Relaxed point defects in NaLiZn2Al2Mg2Te8 (P-4)

Each is one defect in a periodic cell, named by the atoms that it adds and removes. Nearby atoms may have rearranged, and its site needn't be the most stable one. Unless it was free, the lattice is the bulk crystal's, which may come from another functional.

Te in place of one Mg atom (Al8Li4Mg7Na4Te33Zn8, charge +1, atomic moments summing to 0.6 μB), loosely relaxed in r2SCAN:
64
Lattice="-12.7677 0 0 0 -12.7677 0 -6.3839 -6.3839 12.3923" pbc="T T T"
Zn -3.196 -9.573 0.031
Zn -9.591 -9.545 0.017
Zn -9.666 -3.126 0.049
Zn -3.112 -3.186 0.076
Te -11.139 -10.961 1.646
Te -4.776 -11.002 1.617
Te -8.006 -8.156 1.63
Te -1.635 -8.156 1.634
Te -4.744 -4.571 1.627
Te -8.027 -1.781 1.627
Te -11.144 -4.585 1.68
Te -1.594 -1.76 1.686
Mg -9.591 -12.758 3.146
Al -6.39 -9.578 3.142
Al -6.387 -3.182 3.144
Mg -3.214 -12.754 3.165
Al -12.77 -9.558 3.151
Mg -9.568 -6.392 3.163
Mg -3.197 -6.381 3.158
Al -12.773 -3.199 3.203
Te -11.3 -14.378 4.715
Te -4.931 -14.387 4.682
Te -14.264 -11.106 4.689
Te -7.878 -11.134 4.678
Te -11.313 -7.997 4.696
Te -4.904 -8.025 4.679
Te -14.251 -4.768 4.715
Te -7.842 -4.756 4.67
Zn -12.894 -12.813 6.115
Zn -6.412 -12.765 6.142
Zn -6.358 -6.377 6.132
Li -15.964 -9.58 6.229
Li -9.541 -9.494 6.152
Zn -12.755 -6.373 6.2
Li -9.56 -3.195 6.162
Li -3.204 -3.19 6.168
Te -11.03 -11.443 7.579
Te -4.807 -11.31 7.646
Te -4.757 -4.918 7.644
Te -7.991 -14.262 7.659
Te -14.428 -14.243 7.692
Te -14.422 -7.802 7.686
Te -7.983 -7.814 7.656
Te -11.14 -4.875 7.666
Al -9.473 -6.256 9.144
Mg -12.772 -15.953 9.217
Mg -6.378 -15.994 9.193
Al -16.116 -12.861 9.171
Mg -6.386 -9.566 9.188
Al -15.979 -6.338 9.232
Al -9.492 -12.864 9.276
Te -12.424 -9.936 9.598
Te -14.592 -17.462 10.73
Te -8.196 -11.097 10.715
Te -17.373 -8.013 10.714
Te -8.137 -17.481 10.77
Te -17.455 -14.44 10.765
Te -10.979 -14.417 10.753
Te -10.757 -7.814 10.847
Te -14.84 -11.337 10.876
Na -12.847 -6.36 12.349
Na -12.745 -12.749 12.377
Na -6.409 -12.708 12.391
Na -19.124 -6.385 12.39

Te in place of one Zn atom (Al8Li4Mg8Na4Te33Zn7, charge +4), loosely relaxed in r2SCAN:
64
Lattice="-12.7677 0 0 0 -12.7677 0 -6.3839 -6.3839 12.3923" pbc="T T T"
Na -6.406 -6.392 0.023
Zn -3.217 -9.715 0.057
Na -12.644 -6.373 0.5
Te -7.685 -1.684 1.414
Te -1.798 -1.677 1.505
Te -11.058 -11.048 1.584
Te -4.903 -11.044 1.592
Te -8.069 -8.156 1.621
Te -4.704 -4.669 1.624
Te -1.645 -8.409 1.787
Te -10.902 -4.121 1.995
Mg -9.311 -12.759 2.909
Mg -3.369 -12.782 3.126
Al -12.518 -9.588 3.142
Al -6.492 -9.607 3.145
Al -13.256 -3.239 3.053
Al -6.271 -3.179 3.103
Mg -3.271 -6.522 3.158
Mg -9.415 -6.41 3.294
Te -11.085 -2.142 4.1
Te -4.922 -14.383 4.746
Te -7.939 -11.17 4.714
Te -14.193 -11.102 4.662
Te -4.968 -8.104 4.675
Te -11.238 -7.979 4.736
Te -14.376 -4.844 4.705
Te -7.743 -4.696 4.676
Zn -6.301 -6.364 6.142
Li -3.22 -15.947 6.204
Zn -6.451 -12.773 6.18
Li -3.258 -9.555 6.239
Zn -12.779 -6.391 6.171
Li -9.514 -3.299 6.208
Te -12.667 -12.805 6.333
Li -9.56 -9.569 6.258
Te -7.892 -7.88 7.609
Te -14.538 -7.725 7.623
Te -8.19 -14.13 7.657
Te -4.772 -11.34 7.653
Te -11.135 -4.971 7.652
Te -4.863 -4.78 7.679
Te -14.392 -14.319 7.967
Te -11.212 -10.861 8.243
Al -9.519 -6.484 9.076
Mg -6.607 -15.935 9.206
Mg -6.293 -9.542 9.22
Al -16.025 -6.194 9.166
Mg -12.446 -15.981 9.354
Al -16.208 -12.744 9.377
Mg -13.393 -9.437 9.416
Al -9.439 -12.695 9.453
Te -10.847 -8.482 10.352
Te -14.57 -17.312 10.62
Te -8.298 -17.625 10.722
Te -17.328 -7.884 10.701
Te -17.59 -14.408 10.824
Te -10.863 -14.333 10.903
Te -7.878 -11.189 10.912
Te -14.783 -11.23 10.951
Na -12.523 -6.37 11.849
Na -6.393 -19.108 12.343
Zn -15.874 -9.281 12.346
Zn -16.004 -15.89 12.363
Zn -9.534 -9.748 12.373

Te in place of one Zn atom (Al8Li4Mg8Na4Te33Zn7, charge +3, atomic moments summing to 0.6 μB), relaxed in r2SCAN:
64
Lattice="-12.7677 0 0 0 -12.7677 0 -6.3839 -6.3839 12.3923" pbc="T T T"
Zn -3.214 -9.629 0
Na -6.398 -6.39 0.012
Zn -9.564 -3.011 0.004
Na -12.493 -6.329 0.336
Te -7.827 -1.708 1.515
Te -1.731 -1.735 1.541
Te -11.096 -11.01 1.593
Te -4.828 -10.978 1.613
Te -1.624 -8.234 1.633
Te -8.058 -8.141 1.648
Te -4.742 -4.634 1.631
Te -10.98 -4.298 1.917
Mg -9.402 -12.718 3.004
Mg -3.349 -12.819 3.082
Al -12.61 -9.503 3.062
Mg -3.238 -6.455 3.136
Al -13.07 -3.243 3.079
Al -6.339 -3.184 3.13
Al -6.45 -9.57 3.156
Mg -9.496 -6.367 3.263
Te -11.258 -14.559 4.436
Te -14.287 -11.026 4.533
Te -4.929 -14.387 4.721
Te -7.888 -11.145 4.714
Te -4.933 -8.05 4.675
Te -11.289 -7.981 4.711
Te -14.342 -4.8 4.701
Te -7.78 -4.716 4.712
Te -12.697 -12.751 6.242
Zn -6.42 -12.773 6.181
Li -9.529 -9.513 6.175
Li -3.264 -9.549 6.246
Zn -12.796 -6.378 6.169
Zn -6.3 -6.355 6.173
Li -9.554 -3.254 6.222
Li -3.26 -3.216 6.165
Te -14.498 -7.771 7.641
Te -7.922 -7.847 7.63
Te -8.097 -14.19 7.664
Te -4.789 -11.315 7.668
Te -11.162 -4.953 7.66
Te -4.798 -4.843 7.719
Te -14.529 -14.382 7.944
Te -11.077 -10.969 8.072
Al -9.545 -6.438 9.116
Mg -6.523 -15.974 9.214
Mg -6.364 -9.565 9.229
Al -16.003 -6.302 9.235
Al -16.151 -12.718 9.347
Mg -13.187 -9.482 9.337
Mg -12.633 -16.057 9.35
Al -9.449 -12.774 9.393
Te -10.836 -8.378 10.441
Te -8.267 -17.587 10.732
Te -17.374 -7.967 10.731
Te -14.53 -17.529 10.784
Te -17.46 -14.465 10.771
Te -10.949 -14.375 10.806
Te -14.703 -11.184 10.88
Te -7.951 -11.235 10.887
Na -12.481 -6.482 12.094
Na -6.395 -19.12 12.354
Zn -15.937 -15.941 12.384
Zn -9.53 -9.734 12.383

Na in place of one Te atom (Al8Li4Mg8Na5Te31Zn8, charge +1), relaxed in r2SCAN:
64
Lattice="-12.7677 0 0 0 -12.7677 0 -6.3839 -6.3839 12.3923" pbc="T T T"
Na -12.697 -0.028 0.002
Zn -3.248 -9.563 0.07
Zn -9.594 -9.521 0.058
Zn -3.527 -2.948 0.541
Te -11.345 -4.728 1.478
Te -1.609 -8.142 1.63
Te -8.068 -1.841 1.57
Te -11.109 -10.992 1.658
Te -4.778 -11.013 1.704
Te -7.991 -8.16 1.701
Te -1.587 -1.775 1.715
Te -4.847 -4.755 1.77
Al -12.756 -9.583 3.14
Mg -9.692 -6.404 3.093
Mg -9.588 -12.83 3.171
Mg -3.221 -12.765 3.249
Al -6.447 -9.656 3.224
Al -12.748 -3.296 3.198
Al -6.489 -3.213 3.178
Mg -3.134 -6.479 3.289
Te -11.278 -14.491 4.712
Te -4.96 -14.458 4.685
Te -14.137 -11.224 4.68
Te -7.896 -11.218 4.745
Te -11.316 -8.04 4.712
Te -7.989 -4.752 4.68
Te -14.24 -4.792 4.774
Te -4.951 -8.094 4.857
Zn -6.455 -6.267 6.129
Li -3.21 -15.97 6.23
Zn -6.441 -12.878 6.218
Li -15.81 -9.779 6.177
Li -9.654 -9.668 6.211
Zn -12.786 -6.466 6.227
Li -9.619 -15.998 6.349
Zn -12.686 -12.826 6.26
Te -8.051 -7.83 7.635
Te -14.401 -14.257 7.721
Te -8.006 -14.295 7.748
Te -4.793 -11.376 7.691
Te -4.775 -4.955 7.734
Te -11.058 -11.416 7.798
Te -14.432 -7.898 7.766
Te -11.194 -5.022 7.785
Mg -5.341 -8.659 7.982
Mg -12.767 -9.731 9.188
Mg -6.382 -15.953 9.274
Mg -12.746 -15.946 9.27
Al -15.97 -12.799 9.266
Al -9.52 -6.353 9.305
Al -15.919 -6.339 9.328
Al -9.255 -12.633 9.56
Na -8.057 -9.807 10.009
Te -17.412 -8.071 10.645
Te -10.909 -14.46 10.736
Te -10.821 -8.237 10.737
Te -14.547 -17.477 10.823
Te -8.157 -17.539 10.844
Te -17.422 -14.341 10.842
Te -14.577 -11.169 10.774
Na -6.94 -12.593 11.888
Na -12.75 -12.872 12.298
Na -12.688 -6.469 12.317
Zn -16.05 -9.674 12.376

Na in place of one Te atom (Al8Li4Mg8Na5Te31Zn8, charge +3), relaxed in r2SCAN:
64
Lattice="-12.7677 0 0 0 -12.7677 0 -6.3839 -6.3839 12.3923" pbc="T T T"
Na -6.358 -6.332 0.034
Na -12.718 -0.042 0.025
Zn -3.222 -9.686 0.15
Zn -9.571 -9.491 0.137
Zn -9.602 -3.188 0.054
Zn -3.454 -2.829 0.662
Te -1.691 -8.114 1.621
Te -11.243 -4.592 1.612
Te -7.982 -1.728 1.575
Te -4.856 -11.055 1.704
Te -11.141 -10.953 1.668
Te -7.984 -8.096 1.739
Te -4.796 -4.653 1.846
Te -1.551 -1.664 1.859
Mg -9.594 -12.789 3.143
Al -12.79 -9.532 3.122
Al -6.427 -9.589 3.228
Mg -9.659 -6.344 3.162
Al -6.492 -3.143 3.21
Mg -3.248 -12.706 3.306
Mg -3.137 -6.414 3.341
Al -12.744 -3.238 3.296
Te -14.197 -11.113 4.7
Te -7.919 -11.149 4.75
Te -11.386 -7.958 4.685
Te -7.964 -4.693 4.729
Te -11.22 -14.442 4.779
Te -4.938 -14.443 4.76
Te -14.244 -4.744 4.84
Te -4.926 -8.069 4.861
Zn -12.803 -12.829 6.111
Zn -6.3 -12.703 6.084
Li -9.681 -9.491 6.056
Zn -6.481 -6.293 6.112
Li -15.814 -9.676 6.239
Li -16.002 -15.991 6.302
Zn -12.795 -6.413 6.277
Li -9.575 -16.014 6.394
Te -8.032 -7.844 7.642
Te -14.417 -14.213 7.705
Te -11.143 -11.371 7.719
Te -4.801 -11.279 7.76
Te -14.406 -7.857 7.834
Te -11.168 -5.024 7.841
Te -4.777 -5.019 7.785
Te -7.885 -14.184 7.87
Mg -5.269 -8.434 8.062
Na -7.881 -10.903 8.264
Al -10.106 -13.433 8.853
Mg -12.928 -16.067 9.23
Al -15.965 -12.781 9.29
Mg -12.835 -9.675 9.328
Al -9.523 -6.447 9.336
Mg -6.337 -16.084 9.399
Al -15.892 -6.334 9.438
Te -10.635 -8.459 10.705
Te -17.371 -8.036 10.736
Te -11.131 -14.575 10.848
Te -17.384 -14.381 10.827
Te -14.603 -11.17 10.834
Te -8.201 -17.569 10.868
Te -14.54 -17.5 10.947
Na -12.527 -6.575 12.137
Na -6.586 -12.607 12.207

Na in place of one Te atom (Al8Li4Mg8Na5Te31Zn8, charge -1), relaxed in r2SCAN:
64
Lattice="-12.7677 0 0 0 -12.7677 0 -6.3839 -6.3839 12.3923" pbc="T T T"
Zn -3.247 -9.628 0.017
Zn -9.64 -9.494 0.028
Na -12.723 -12.695 0.09
Na -6.198 -6.299 0.101
Zn -9.54 -3.284 0.093
Te -1.629 -8.107 1.526
Te -11.319 -4.694 1.496
Te -4.829 -11.056 1.632
Te -7.983 -8.147 1.614
Te -11.105 -10.933 1.73
Te -4.598 -4.449 1.671
Te -8.031 -1.86 1.741
Te -1.585 -1.732 1.777
Al -12.841 -9.522 3.127
Mg -9.652 -6.405 3.066
Mg -3.254 -6.371 3.12
Mg -9.588 -12.809 3.231
Mg -3.281 -12.775 3.206
Al -6.424 -9.619 3.161
Al -6.324 -3.297 3.185
Al -12.733 -3.207 3.18
Te -7.864 -11.173 4.746
Te -14.315 -11.106 4.686
Te -4.908 -8.079 4.688
Te -11.334 -8.007 4.677
Te -7.889 -4.851 4.657
Te -14.24 -4.783 4.691
Te -11.313 -14.425 4.767
Te -4.95 -14.405 4.765
Zn -6.381 -6.436 6.133
Zn -12.865 -12.755 6.175
Li -9.698 -9.664 6.17
Zn -12.793 -6.399 6.18
Li -9.605 -3.315 6.155
Li -3.21 -3.23 6.199
Zn -6.452 -12.844 6.3
Li -3.283 -9.64 6.323
Te -8.041 -14.459 7.63
Te -14.508 -14.204 7.71
Te -14.381 -7.878 7.71
Te -8.021 -7.878 7.7
Te -4.774 -4.976 7.698
Te -11.194 -4.934 7.683
Te -11.181 -11.473 7.752
Te -4.944 -11.285 7.903
Mg -6.378 -16.002 9.244
Mg -12.807 -15.932 9.184
Mg -12.729 -9.611 9.234
Al -9.649 -6.398 9.239
Al -15.866 -6.322 9.231
Al -16.038 -12.77 9.331
Al -9.286 -12.949 9.513
Na -9.229 -10.105 9.479
Mg -6.237 -9.287 9.496
Te -8.187 -17.577 10.763
Te -14.573 -17.407 10.759
Te -11.06 -14.535 10.778
Te -14.535 -11.179 10.802
Te -10.872 -8.093 10.802
Te -17.529 -14.309 10.879
Te -17.136 -7.862 10.902
Zn -7.807 -9.158 11.727
Na -7.056 -12.332 11.789
Na -12.846 -6.501 12.316

Na in place of one Te atom (Al8Li4Mg8Na5Te31Zn8, charge -3), relaxed in r2SCAN:
64
Lattice="-12.7677 0 0 0 -12.7677 0 -6.3839 -6.3839 12.3923" pbc="T T T"
Zn -9.649 -9.645 0.031
Na -6.357 -0.12 0.007
Na -6.39 -6.535 0.095
Te -11.229 -4.579 1.513
Te -11.262 -11.097 1.57
Te -4.806 -10.963 1.631
Te -1.592 -8.139 1.56
Te -8.123 -8.252 1.686
Te -8.101 -1.768 1.711
Te -4.976 -4.602 1.753
Te -1.64 -1.718 1.844
Mg -2.259 -5.273 1.943
Al -12.832 -9.585 3.089
Mg -9.639 -6.34 3.104
Mg -9.604 -12.694 3.181
Mg -3.241 -12.685 3.21
Al -6.396 -9.565 3.243
Al -6.49 -3.218 3.236
Al -12.659 -3.053 3.221
Te -11.299 -8.047 4.627
Te -4.9 -7.958 4.571
Te -14.158 -4.703 4.612
Te -4.951 -14.369 4.703
Te -11.219 -14.305 4.798
Te -7.868 -11.16 4.753
Te -14.301 -11.069 4.752
Te -7.957 -4.807 4.778
Zn -12.778 -6.404 6.081
Li -3.2 -3.22 6.118
Zn -12.805 -12.698 6.225
Li -3.423 -9.55 6.239
Zn -6.384 -6.543 6.164
Li -9.62 -3.23 6.237
Zn -6.384 -12.81 6.276
Li -9.6 -9.577 6.251
Te -7.984 -14.375 7.643
Te -14.425 -7.832 7.579
Te -14.449 -14.215 7.688
Te -11.14 -11.323 7.72
Te -4.749 -4.954 7.653
Te -11.222 -4.908 7.652
Te -7.978 -7.923 7.794
Te -4.947 -11.269 7.896
Mg -12.779 -9.512 9.112
Mg -6.36 -16.032 9.207
Mg -12.738 -15.881 9.245
Al -9.632 -6.393 9.163
Al -15.868 -6.333 9.201
Al -16.003 -12.744 9.256
Al -9.166 -12.566 9.284
Mg -6.716 -9.693 9.814
Te -10.988 -8.027 10.637
Te -8.229 -17.534 10.723
Te -10.921 -14.335 10.677
Te -14.487 -11.162 10.744
Te -17.221 -7.99 10.654
Te -14.5 -17.471 10.768
Te -17.393 -14.406 10.787
Na -10.036 -10.713 11.446
Na -6.969 -12.779 11.641
Na -6.499 -6.627 12.243
Zn -9.619 -15.889 12.374
Zn -7.444 -10.185 12.37
Zn -15.931 -9.563 12.357

Na in place of one Te atom (Al8Li4Mg8Na5Te31Zn8, charge +2, atomic moments summing to 0.3 μB), relaxed in r2SCAN:
64
Lattice="-12.7677 0 0 0 -12.7677 0 -6.3839 -6.3839 12.3923" pbc="T T T"
Na -6.357 -6.373 0.005
Zn -9.617 -3.221 0.015
Zn -3.256 -9.626 0.115
Zn -9.58 -9.535 0.089
Zn -3.468 -2.843 0.642
Te -11.285 -4.652 1.529
Te -8.002 -1.753 1.549
Te -1.663 -8.135 1.636
Te -4.817 -11.068 1.692
Te -11.139 -10.975 1.669
Te -7.979 -8.151 1.7
Te -4.802 -4.666 1.828
Te -1.544 -1.683 1.809
Mg -9.585 -12.801 3.148
Al -12.773 -9.548 3.147
Mg -9.662 -6.385 3.099
Al -6.443 -9.655 3.211
Al -12.738 -3.265 3.243
Al -6.478 -3.128 3.199
Mg -3.217 -12.718 3.3
Mg -3.135 -6.444 3.325
Te -11.243 -14.466 4.732
Te -4.952 -14.401 4.748
Te -7.916 -11.186 4.745
Te -14.168 -11.146 4.729
Te -11.329 -7.995 4.699
Te -7.968 -4.715 4.662
Te -4.924 -8.114 4.839
Te -14.234 -4.766 4.806
Zn -6.438 -6.273 6.041
Li -9.66 -9.601 6.147
Li -3.226 -15.969 6.248
Zn -12.733 -12.837 6.185
Zn -6.436 -12.792 6.214
Zn -12.8 -6.46 6.245
Li -15.901 -9.836 6.296
Li -9.671 -3.311 6.33
Te -8.045 -7.772 7.578
Te -7.971 -14.391 7.69
Te -14.447 -14.193 7.705
Te -11.071 -11.423 7.741
Te -4.749 -5.021 7.738
Te -14.422 -7.918 7.787
Te -11.226 -5.035 7.835
Te -5.006 -11.289 7.898
Mg -5.287 -8.418 8.003
Mg -12.85 -15.954 9.236
Mg -12.776 -9.741 9.236
Mg -6.354 -16.041 9.291
Al -9.573 -13.038 9.265
Al -16.018 -12.761 9.283
Na -8.078 -10.261 9.319
Al -9.507 -6.378 9.302
Al -15.862 -6.345 9.379
Te -10.615 -8.43 10.675
Te -17.37 -8.023 10.698
Te -8.183 -17.534 10.848
Te -11.036 -14.513 10.819
Te -17.404 -14.401 10.817
Te -14.592 -11.169 10.799
Te -14.511 -17.489 10.878
Na -6.732 -12.641 12.062
Na -12.541 -6.566 12.148
Na -19.096 -6.398 12.384

Na in place of one Te atom (Al8Li4Mg8Na5Te31Zn8, charge -2, atomic moments summing to 0.3 μB), relaxed in r2SCAN:
64
Lattice="-12.7677 0 0 0 -12.7677 0 -6.3839 -6.3839 12.3923" pbc="T T T"
Zn -9.643 -9.645 0.027
Na -6.432 -6.578 0.048
Te -11.255 -11.054 1.61
Te -4.796 -10.924 1.576
Te -1.588 -8.077 1.562
Te -11.271 -4.594 1.564
Te -8.127 -8.257 1.698
Te -4.957 -4.643 1.683
Te -8.106 -1.804 1.678
Te -1.649 -1.836 1.87
Mg -2.331 -5.332 2.158
Mg -3.245 -12.666 3.147
Al -12.813 -9.524 3.112
Mg -9.632 -6.357 3.119
Mg -9.571 -12.699 3.163
Al -6.374 -9.555 3.232
Al -6.459 -3.235 3.193
Al -12.615 -3.055 3.3
Te -4.911 -14.387 4.645
Te -4.878 -7.961 4.58
Te -7.834 -11.17 4.733
Te -14.301 -11.063 4.702
Te -11.314 -8.004 4.674
Te -7.916 -4.824 4.745
Te -14.137 -4.676 4.71
Te -11.189 -14.274 4.823
Zn -6.348 -12.844 6.216
Zn -12.806 -12.664 6.215
Li -9.581 -9.56 6.203
Li -3.406 -9.561 6.241
Zn -6.373 -6.56 6.169
Zn -12.795 -6.408 6.185
Li -9.615 -3.277 6.204
Li -3.209 -3.191 6.182
Te -7.956 -14.405 7.581
Te -14.422 -14.188 7.702
Te -11.15 -11.257 7.689
Te -14.447 -7.852 7.656
Te -4.766 -4.966 7.659
Te -11.211 -4.903 7.71
Te -8.004 -7.925 7.797
Te -4.944 -11.3 7.867
Al -9.068 -12.475 9.061
Mg -6.35 -16.031 9.217
Mg -12.765 -9.483 9.189
Al -15.952 -6.369 9.246
Al -9.626 -6.398 9.214
Mg -12.701 -15.827 9.276
Al -15.996 -12.736 9.265
Mg -6.87 -9.901 9.647
Te -10.809 -14.197 10.64
Te -8.221 -17.507 10.744
Te -10.917 -8.058 10.723
Te -17.382 -8.038 10.667
Te -14.526 -17.475 10.754
Te -17.387 -14.398 10.791
Te -14.523 -11.135 10.769
Na -10.084 -10.853 11.346
Na -7.002 -12.814 11.585
Zn -9.611 -15.83 12.347
Zn -7.4 -10.119 12.346
Zn -16.015 -9.556 12.348
Na -6.528 -6.553 12.352
Na -12.761 -6.488 12.378

Li in place of one Te atom (Al8Li5Mg8Na4Te31Zn8, charge +1), relaxed in r2SCAN:
64
Lattice="-12.7677 0 0 0 -12.7677 0 -6.3839 -6.3839 12.3923" pbc="T T T"
Zn -9.626 -9.519 0.023
Zn -3.187 -9.539 0.043
Na -12.761 -0.014 0.013
Zn -9.602 -3.291 0.072
Zn -3.495 -2.894 0.534
Te -1.529 -8.087 1.538
Te -11.319 -4.704 1.52
Te -4.743 -11.004 1.637
Te -11.113 -10.999 1.65
Te -8.008 -8.166 1.65
Te -4.813 -4.721 1.736
Te -8.023 -1.857 1.652
Te -1.587 -1.739 1.759
Al -6.403 -9.619 3.148
Al -12.746 -9.547 3.11
Mg -9.648 -6.398 3.095
Mg -9.572 -12.806 3.176
Mg -3.111 -6.481 3.214
Al -12.746 -3.272 3.219
Al -6.437 -3.247 3.23
Mg -3.224 -12.721 3.254
Te -4.915 -14.458 4.704
Te -11.286 -14.441 4.722
Te -7.838 -11.192 4.699
Te -14.194 -11.113 4.688
Te -4.914 -8.076 4.717
Te -11.293 -8.02 4.694
Te -7.932 -4.811 4.723
Te -14.232 -4.798 4.761
Li -9.634 -9.674 6.13
Zn -6.356 -6.386 6.13
Zn -6.424 -12.871 6.187
Zn -12.766 -12.777 6.181
Li -15.898 -9.613 6.208
Zn -12.75 -6.441 6.216
Li -15.951 -15.987 6.255
Li -9.596 -15.998 6.292
Te -4.707 -11.413 7.639
Te -7.995 -14.294 7.701
Te -14.365 -14.244 7.723
Te -14.381 -7.869 7.741
Te -8.031 -7.918 7.723
Te -4.779 -4.966 7.721
Te -11.092 -11.382 7.768
Te -11.142 -5.002 7.759
Mg -5.858 -9.257 8.833
Mg -6.354 -15.943 9.241
Mg -12.819 -9.702 9.193
Mg -12.688 -15.928 9.254
Al -15.957 -12.834 9.289
Al -9.517 -6.354 9.309
Al -15.897 -6.336 9.265
Li -9.291 -9.921 9.363
Al -9.226 -12.65 9.476
Te -10.866 -14.417 10.724
Te -8.138 -17.516 10.797
Te -14.56 -17.421 10.758
Te -14.581 -11.174 10.788
Te -10.886 -8.168 10.777
Te -17.276 -7.978 10.815
Te -17.477 -14.301 10.856
Na -6.943 -12.328 11.81
Na -12.73 -12.866 12.306
Na -12.795 -6.415 12.344

Li in place of one Te atom (Al8Li5Mg8Na4Te31Zn8, charge +3), loosely relaxed in r2SCAN:
64
Lattice="-12.7677 0 0 0 -12.7677 0 -6.3839 -6.3839 12.3923" pbc="T T T"
Na -6.328 -6.348 0.007
Na -12.701 -0.053 0.009
Zn -3.152 -9.653 0.135
Zn -9.561 -9.519 0.087
Zn -9.599 -3.244 0.059
Zn -3.449 -2.843 0.729
Te -11.124 -10.97 1.645
Te -1.613 -8.088 1.601
Te -11.249 -4.64 1.604
Te -7.983 -1.799 1.592
Te -4.778 -11.037 1.677
Te -7.957 -8.13 1.68
Te -4.774 -4.694 1.858
Te -1.522 -1.671 1.86
Mg -9.573 -12.805 3.115
Al -12.74 -9.53 3.112
Mg -9.625 -6.393 3.126
Al -6.404 -9.613 3.186
Al -6.46 -3.172 3.234
Mg -3.229 -12.71 3.312
Al -12.728 -3.269 3.293
Mg -3.108 -6.466 3.353
Te -7.883 -11.185 4.681
Te -14.18 -11.093 4.692
Te -11.317 -7.994 4.696
Te -7.932 -4.759 4.713
Te -11.207 -14.451 4.758
Te -4.929 -14.432 4.759
Te -14.222 -4.773 4.84
Te -4.905 -8.126 4.852
Li -9.584 -9.583 6.023
Zn -12.829 -12.858 6.052
Zn -6.358 -12.719 6.119
Zn -6.374 -6.309 6.081
Li -15.977 -15.982 6.285
Li -15.841 -9.742 6.293
Zn -12.759 -6.449 6.255
Li -9.57 -3.297 6.334
Te -8.062 -7.827 7.64
Te -7.872 -14.299 7.736
Te -14.385 -14.21 7.701
Te -11.098 -11.37 7.714
Te -4.835 -11.343 7.771
Te -14.367 -7.893 7.799
Te -11.171 -5.008 7.821
Te -4.747 -5.017 7.754
Mg -5.428 -8.656 8.206
Al -9.963 -13.405 8.82
Li -9.156 -9.858 9.061
Mg -12.866 -16.021 9.235
Mg -6.311 -16.076 9.343
Al -15.966 -12.787 9.267
Mg -12.844 -9.694 9.32
Al -9.519 -6.373 9.327
Al -15.86 -6.358 9.371
Te -17.316 -8.03 10.746
Te -11.024 -14.524 10.818
Te -17.374 -14.394 10.804
Te -14.594 -11.196 10.826
Te -10.691 -8.363 10.773
Te -8.152 -17.555 10.857
Te -14.519 -17.498 10.882
Na -6.589 -12.572 12.094
Na -12.609 -6.524 12.249

Li in place of one Te atom (Al8Li5Mg8Na4Te31Zn8, charge -1), relaxed in r2SCAN:
64
Lattice="-12.7677 0 0 0 -12.7677 0 -6.3839 -6.3839 12.3923" pbc="T T T"
Zn -3.24 -9.591 0.009
Zn -9.647 -9.52 0.037
Na -12.736 -12.751 0.069
Na -6.218 -6.328 0.137
Zn -9.532 -3.271 0.09
Te -1.616 -8.094 1.527
Te -11.292 -4.696 1.508
Te -4.807 -11.05 1.616
Te -8 -8.168 1.635
Te -11.128 -10.963 1.719
Te -4.625 -4.474 1.696
Te -8.012 -1.853 1.733
Te -1.615 -1.783 1.724
Al -12.838 -9.527 3.126
Mg -9.64 -6.4 3.09
Mg -3.249 -6.378 3.134
Mg -9.581 -12.812 3.222
Mg -3.259 -12.803 3.184
Al -6.414 -9.636 3.16
Al -6.332 -3.297 3.209
Al -12.746 -3.213 3.159
Te -7.847 -11.19 4.741
Te -14.313 -11.115 4.683
Te -4.903 -8.094 4.697
Te -11.335 -8.008 4.68
Te -14.238 -4.784 4.699
Te -7.894 -4.84 4.701
Te -11.313 -14.433 4.751
Te -4.939 -14.407 4.774
Li -9.669 -9.652 6.141
Zn -6.376 -6.456 6.147
Zn -12.842 -12.753 6.168
Zn -12.79 -6.397 6.191
Li -9.602 -3.282 6.221
Li -15.968 -3.23 6.221
Zn -6.428 -12.842 6.315
Li -3.27 -9.642 6.343
Te -8.041 -14.381 7.693
Te -14.473 -14.198 7.729
Te -11.142 -11.413 7.731
Te -14.364 -7.882 7.731
Te -8.032 -7.928 7.707
Te -4.779 -4.984 7.717
Te -11.198 -4.945 7.725
Te -4.933 -11.285 7.916
Mg -12.78 -15.906 9.242
Mg -12.739 -9.658 9.233
Al -9.622 -6.42 9.23
Mg -6.391 -15.996 9.256
Al -16.034 -12.778 9.338
Al -15.876 -6.345 9.253
Li -9.267 -10.028 9.378
Al -9.299 -12.741 9.483
Mg -6.349 -9.383 9.555
Te -8.197 -17.586 10.768
Te -14.559 -17.436 10.787
Te -10.997 -14.445 10.764
Te -14.526 -11.2 10.819
Te -10.791 -8.207 10.773
Te -17.523 -14.318 10.888
Te -17.171 -7.916 10.874
Zn -8.102 -9.177 11.605
Na -7.042 -12.275 11.812
Na -12.769 -6.545 12.291
